Relaxed surfaces of RaSiSe3 (Pnma)

Miller indices refer to the conventional cell with roughly a = 6.2 Å, b = 14.4 Å, c = 6.6 Å. A slab's termination, or an adsorbate's site, needn't be the most stable one. Unless it was free, the lattice is the bulk crystal's, which may come from another functional.

A (001) slab (8 Ra, 24 Se and 8 Si atoms), relaxed in r2SCAN:
40
Lattice="6.2262 0 0 0 14.3975 0 0 0 27.2135" pbc="T T F"
Se 6.147 3.599 7.811
Si 4.117 3.599 8.534
Se 3.03 8.8 8.517
Se 3.03 12.796 8.517
Ra 6.216 0.096 8.717
Ra 6.216 7.103 8.717
Se 3.166 1.653 8.845
Se 3.166 5.545 8.845
Se 0.069 10.798 9.026
Si 2.437 10.798 9.332
Si 5.517 10.798 11.216
Se 3.181 10.798 11.552
Se 0.018 1.595 11.851
Se 0.018 5.604 11.851
Ra 3.09 7.237 11.957
Se 6.167 8.801 12.022
Se 6.167 12.796 12.022
Ra 3.09 14.359 11.957
Se 3.003 3.599 12.379
Si 0.652 3.599 12.641
Si 3.765 3.599 14.573
Se 6.116 3.599 14.835
Se 3.053 8.801 15.192
Se 3.053 12.796 15.192
Ra 6.203 7.237 15.256
Ra 6.203 14.359 15.256
Se 3.131 1.595 15.363
Se 3.131 5.604 15.363
Se 0.068 10.798 15.661
Si 2.404 10.798 15.998
Si 5.55 10.798 17.881
Se 3.183 10.798 18.187
Se 0.053 1.653 18.368
Se 0.053 5.545 18.368
Ra 3.103 0.096 18.496
Ra 3.103 7.103 18.496
Si 1.004 3.599 18.68
Se 6.143 8.8 18.697
Se 6.143 12.796 18.697
Se 3.034 3.599 19.403

A (011) slab (16 Ra, 48 Se and 16 Si atoms), relaxed in r2SCAN with the first 28 atoms held:
80
Lattice="12.4525 0 0 0 15.8391 0 0 0 27.9225" pbc="T T F"
Si 3.791 2.982 11.829
Si 10.017 2.982 11.829
Si 5.549 10.902 11.829
Si 11.775 10.902 11.829
Se 6.142 3.103 12.092
Se 12.368 3.103 12.092
Se 3.197 11.022 12.092
Se 9.423 11.022 12.092
Se 3.158 1.497 13.388
Se 9.384 1.497 13.388
Se 6.181 9.417 13.388
Se 12.407 9.417 13.388
Ra 0 0 13.961
Ra 6.226 0 13.961
Ra 3.113 7.92 13.961
Ra 9.339 7.92 13.961
Se 0.045 6.422 14.535
Se 6.271 6.422 14.535
Se 3.068 14.342 14.535
Se 9.294 14.342 14.535
Se 3.029 4.817 15.831
Se 9.255 4.817 15.831
Se 0.084 12.737 15.831
Se 6.31 12.737 15.831
Si 0.677 4.938 16.093
Si 6.904 4.938 16.093
Si 2.436 12.857 16.093
Si 8.662 12.857 16.093
Ra 9.426 4.924 8.327
Ra 6.14 12.844 8.327
Se 6.345 3.822 8.481
Se 0.052 3.875 8.523
Se 9.221 11.742 8.481
Se 3.061 11.795 8.523
Se 3.002 2.119 9.836
Se 0.111 10.038 9.836
Se 9.239 1.982 9.865
Se 6.326 9.901 9.865
Se 6.257 0.098 9.954
Se 0.006 0.15 10.001
Si 0.644 2.306 10.026
Si 6.872 2.287 10.016
Se 9.308 8.017 9.954
Se 3.107 8.07 10.001
Si 2.469 10.226 10.026
Si 8.694 10.207 10.016
Ra 0.218 6.514 10.962
Ra 6.091 6.454 10.986
Ra 2.896 14.434 10.962
Ra 9.474 14.374 10.986
Se 9.391 5.148 11.671
Se 6.174 13.068 11.671
Se 3.166 5.134 11.936
Se 12.399 13.054 11.936
Se 6.292 2.782 15.989
Se 9.273 10.702 15.989
Se 0.059 2.766 16.243
Se 3.054 10.686 16.243
Ra 3.326 1.493 16.923
Ra 12.24 9.412 16.923
Ra 9.216 1.378 16.969
Ra 6.349 9.297 16.969
Si 3.77 5.603 17.918
Si 9.976 5.642 17.884
Se 9.362 7.794 17.918
Si 11.795 13.523 17.918
Si 5.59 13.562 17.884
Se 6.203 15.714 17.918
Se 3.155 7.805 17.979
Se 12.41 15.724 17.979
Se 6.118 5.798 18.093
Se 12.358 5.927 18.054
Se 9.447 13.718 18.093
Se 3.208 13.846 18.054
Se 3.157 4.066 19.432
Se 9.456 4.081 19.407
Se 6.109 12.001 19.407
Se 12.409 11.986 19.432
Ra 0.06 2.982 19.585
Ra 3.053 10.901 19.585

A (100) slab (8 Ra, 24 Se and 8 Si atoms), relaxed in r2SCAN:
40
Lattice="6.6021 0 0 0 14.3975 0 0 0 26.6143" pbc="T T F"
Se 6.474 1.598 8.299
Se 6.474 5.601 8.299
Si 0.65 3.599 8.478
Se 3.592 10.798 8.612
Se 2.907 3.599 8.726
Ra 3.291 7.531 8.68
Se 0.015 8.813 8.664
Se 0.015 12.783 8.664
Ra 3.291 14.065 8.68
Si 5.726 10.798 9.27
Si 2.745 3.599 11.096
Se 3.508 1.567 11.645
Se 3.508 5.631 11.645
Ra 0.023 7.28 11.719
Se 6.194 10.798 11.671
Ra 0.023 14.316 11.719
Se 0.522 3.599 11.781
Se 3.204 8.782 11.896
Se 3.204 12.814 11.896
Si 4.038 10.798 12.443
Si 0.737 3.599 14.171
Se 6.506 1.584 14.719
Se 6.506 5.615 14.719
Se 3.823 10.798 14.834
Ra 3.324 0.082 14.895
Se 2.893 3.599 14.944
Ra 3.324 7.117 14.895
Se 0.207 8.766 14.969
Se 0.207 12.83 14.969
Si 6.047 10.798 15.519
Si 2.425 3.599 17.345
Ra 6.592 0.332 17.935
Ra 6.592 6.867 17.935
Se 6.208 10.798 17.889
Se 3.316 1.615 17.951
Se 0.291 3.599 18.003
Se 3.316 5.584 17.951
Si 3.951 10.798 18.137
Se 3.173 8.797 18.315
Se 3.173 12.8 18.315

A (101) slab (12 Ra, 36 Se and 12 Si atoms), relaxed in r2SCAN:
60
Lattice="9.0749 0 0 0 14.3975 0 0 0 29.5847" pbc="T T F"
Se 2.045 8.82 8.206
Se 6.479 8.882 8.19
Se 6.479 12.715 8.19
Se 2.045 12.776 8.206
Si 5.767 10.798 8.874
Si 2.098 10.798 9.209
Se 8.008 3.599 9.529
Ra 8.836 7.259 10.261
Ra 8.836 14.337 10.261
Se 4.416 3.599 10.443
Ra 4.314 7.349 10.385
Ra 4.314 14.247 10.385
Se 4.167 10.798 10.499
Se 0.182 10.798 10.655
Si 6.654 3.599 11.275
Se 2.019 1.586 12.281
Si 3.022 3.599 12.32
Se 2.019 5.612 12.281
Se 6.716 1.618 12.41
Se 6.716 5.581 12.41
Se 6.664 8.804 12.614
Se 6.664 12.793 12.614
Si 1.21 10.798 12.719
Se 2.218 8.79 12.776
Se 2.218 12.807 12.776
Si 6.795 10.798 13.658
Se 4.091 3.599 14.412
Se 8.904 10.798 14.633
Ra 0 0 14.792
Ra 4.537 0 14.792
Ra 0 7.199 14.792
Ra 4.537 7.199 14.792
Se 0.171 3.599 14.952
Se 4.984 10.798 15.173
Si 2.28 3.599 15.927
Se 6.857 1.591 16.809
Se 6.857 5.608 16.809
Si 7.865 3.599 16.865
Se 2.411 1.605 16.97
Se 2.411 5.594 16.97
Se 2.359 8.817 17.175
Se 2.359 12.78 17.175
Se 7.056 8.785 17.304
Si 6.053 10.798 17.264
Se 7.056 12.811 17.304
Si 2.42 10.798 18.31
Se 8.893 3.599 18.93
Se 4.908 3.599 19.086
Se 4.659 10.798 19.141
Ra 4.761 0.151 19.2
Ra 4.761 7.048 19.2
Ra 0.239 0.061 19.324
Ra 0.239 7.138 19.324
Se 1.067 10.798 20.056
Si 6.977 3.599 20.376
Si 3.308 3.599 20.711
Se 7.03 1.621 21.379
Se 2.596 1.683 21.395
Se 2.596 5.516 21.395
Se 7.03 5.578 21.379
